Relaxed structures: R-3m Sb(0001) on F-43m ZnS(111)A

3 cells of Sb(0001) on 4 of ZnS(111)A, with [1-100] along [10-1]; the film is strained by +1.3% and +1.3% in the plane and −1.7% along its normal. The learned potential PET-MAD placed the film on the substrate, for up to three pairs of terminations. DFT then relaxed up to 6 Å on each side of the interface, with the rest of the substrate held and the rest of the film rigid, and the same atoms of each slab alone.

The interface (S32Sb24Zn32), relaxed in r2SCAN+rVV10:
88
Lattice="7.595 0 0 -3.7975 6.5775 0 0 0 51.84" pbc="T T F"
Zn -0.002 6.574 6.705
S 3.798 4.388 7.438
S 1.969 1.057 7.522
S 5.622 1.058 7.515
S 0.003 4.468 7.535
Zn -0.002 2.191 8.106
Zn 3.796 2.352 8.418
Zn -2.036 5.405 8.423
Zn 2.04 5.409 8.421
S 0 2.194 10.513
S 3.797 2.2 10.716
S -1.904 5.479 10.722
S 1.905 5.481 10.719
Zn 0.001 0.033 11.433
Zn 3.798 0.003 11.439
Zn -1.873 3.274 11.431
Zn 1.873 3.276 11.43
S 0 0 13.758
S 3.798 0 13.758
S -1.899 3.289 13.758
S 1.899 3.289 13.758
Zn 1.899 1.096 14.533
Zn 5.696 1.096 14.533
Zn 0 4.385 14.533
Zn 3.797 4.385 14.533
S 1.899 1.096 16.858
S 5.696 1.096 16.858
S 0 4.385 16.858
S 3.797 4.385 16.858
Zn 0 2.192 17.634
Zn 3.797 2.192 17.634
Zn -1.899 5.481 17.634
Zn 1.899 5.481 17.634
S 0 2.192 19.959
S 3.797 2.192 19.959
S -1.899 5.481 19.959
S 1.899 5.481 19.959
Zn 0 0 20.734
Zn 3.798 0 20.734
Zn -1.899 3.289 20.734
Zn 1.899 3.289 20.734
S 0 0 23.06
S 3.798 0 23.06
S -1.899 3.289 23.06
S 1.899 3.289 23.06
Zn 1.899 1.096 23.835
Zn 5.696 1.096 23.835
Zn 0 4.385 23.835
Zn 3.797 4.385 23.835
S 1.87 1.13 26.155
S 5.675 1.052 26.154
S -0.001 4.383 26.171
S 3.842 4.387 26.156
Zn 3.795 2.19 26.88
Zn -0.059 2.181 26.957
Zn 1.933 5.435 26.963
Zn -1.88 5.532 26.962
S -0.158 2.038 29.279
S 3.792 2.189 29.253
S 2.105 5.421 29.285
S -1.953 5.686 29.286
Zn 1.719 3.227 29.536
Zn -1.869 3.465 29.531
Zn 0.138 6.454 29.549
Sb 4.94 0.049 32.468
Sb 1.312 2.247 32.465
Sb 5.025 4.299 32.463
Sb 7.556 0.006 33.835
Sb -0.042 4.387 33.956
Sb 3.761 2.198 34.056
Sb 2.495 0.003 36.222
Sb 6.293 2.198 36.223
Sb 2.493 4.39 36.222
Sb 5.025 0.002 37.701
Sb 1.227 2.195 37.701
Sb 5.025 4.387 37.701
Sb 7.556 0.002 39.924
Sb 3.759 2.195 39.924
Sb -0.039 4.387 39.924
Sb 2.493 0.002 41.39
Sb 6.29 2.195 41.39
Sb 2.493 4.387 41.39
Sb 5.026 0.001 43.693
Sb 1.228 2.193 43.693
Sb 5.026 4.386 43.693
Sb 3.76 2.191 45.165
Sb -0.037 4.383 45.165
Sb 3.76 6.576 45.165

The strained slab of R-3m Sb(0001) alone (Sb24), relaxed in r2SCAN+rVV10:
24
Lattice="7.595 0 0 -3.7975 6.5775 0 0 0 25.92" pbc="T T F"
Sb 3.708 1.003 6.592
Sb -0.089 3.196 6.591
Sb 3.708 5.389 6.591
Sb 6.24 1.004 8.091
Sb 2.442 3.196 8.09
Sb -1.355 5.388 8.091
Sb 1.178 1.004 10.368
Sb 4.976 3.196 10.368
Sb 1.178 5.389 10.368
Sb 3.709 1.002 11.847
Sb -0.089 3.195 11.847
Sb 3.709 5.387 11.847
Sb 6.241 1.002 14.07
Sb 2.443 3.195 14.07
Sb -1.354 5.387 14.07
Sb 1.177 1.003 15.536
Sb 4.974 3.195 15.536
Sb 1.177 5.388 15.536
Sb 3.71 1.001 17.839
Sb -0.087 3.194 17.839
Sb 3.71 5.386 17.839
Sb 6.242 0.999 19.311
Sb 2.444 3.191 19.311
Sb -1.353 5.384 19.311

The interface (S32Sb24Zn32), relaxed in r2SCAN+rVV10:
88
Lattice="7.595 0 0 -3.7975 6.5775 0 0 0 51.2" pbc="T T F"
S 1.9 1.062 6.608
S -0.032 4.409 6.611
S 3.834 4.409 6.609
Zn 0.385 2.419 7.542
Zn 3.415 2.419 7.54
Zn 1.9 5.043 7.541
Zn -1.897 5.488 7.483
S -0.017 2.185 9.806
S 3.81 2.186 9.805
S -1.898 5.483 9.828
S 1.898 5.5 9.805
Zn -1.901 3.311 10.584
Zn 1.896 3.291 10.597
Zn -3.78 6.568 10.585
Zn -0.018 6.57 10.584
S 0 0 12.913
S 3.798 0 12.913
S -1.899 3.289 12.913
S 1.899 3.289 12.913
Zn 1.899 1.096 13.689
Zn 5.696 1.096 13.689
Zn 0 4.385 13.689
Zn 3.797 4.385 13.689
S 1.899 1.096 16.014
S 5.696 1.096 16.014
S 0 4.385 16.014
S 3.797 4.385 16.014
Zn 0 2.192 16.789
Zn 3.797 2.192 16.789
Zn -1.899 5.481 16.789
Zn 1.899 5.481 16.789
S 0 2.192 19.115
S 3.797 2.192 19.115
S -1.899 5.481 19.115
S 1.899 5.481 19.115
Zn 0 0 19.89
Zn 3.798 0 19.89
Zn -1.899 3.289 19.89
Zn 1.899 3.289 19.89
S 0 0 22.215
S 3.798 0 22.215
S -1.899 3.289 22.215
S 1.899 3.289 22.215
Zn 1.899 1.096 22.991
Zn 5.696 1.096 22.991
Zn 0 4.385 22.991
Zn 3.797 4.385 22.991
S 1.917 1.093 25.312
S 5.674 1.099 25.305
S 0.02 4.382 25.314
S 3.814 4.4 25.325
Zn -0.004 2.171 26.035
Zn 3.794 2.212 26.114
Zn -1.87 5.483 26.1
Zn 1.911 5.493 26.102
S 0.004 2.134 28.338
S -1.816 5.48 28.44
S 1.946 5.496 28.425
S 3.786 2.224 28.45
Zn -1.848 3.264 29.132
Zn 3.876 0.019 29.237
Zn 1.846 3.293 29.209
Zn -3.722 6.571 29.228
S 1.179 3.253 31.368
Sb -1.684 3.158 31.818
Sb 3.798 5.912 31.838
Sb 3.774 0.443 31.906
Sb 3.131 3.142 32.833
Sb 6.083 0.898 33.53
Sb -1.556 5.406 33.527
Sb 1.127 0.961 35.842
Sb 1.13 5.304 35.831
Sb 4.932 3.128 35.876
Sb 3.663 0.939 37.34
Sb -0.134 3.131 37.34
Sb 3.663 5.324 37.34
Sb 6.195 0.939 39.563
Sb 2.398 3.131 39.563
Sb -1.4 5.324 39.563
Sb 1.131 0.939 41.029
Sb 4.929 3.132 41.029
Sb 1.131 5.324 41.029
Sb 3.665 0.938 43.332
Sb -0.133 3.13 43.332
Sb 3.665 5.323 43.332
Sb 6.196 0.935 44.805
Sb 2.399 3.127 44.805
Sb -1.399 5.32 44.805
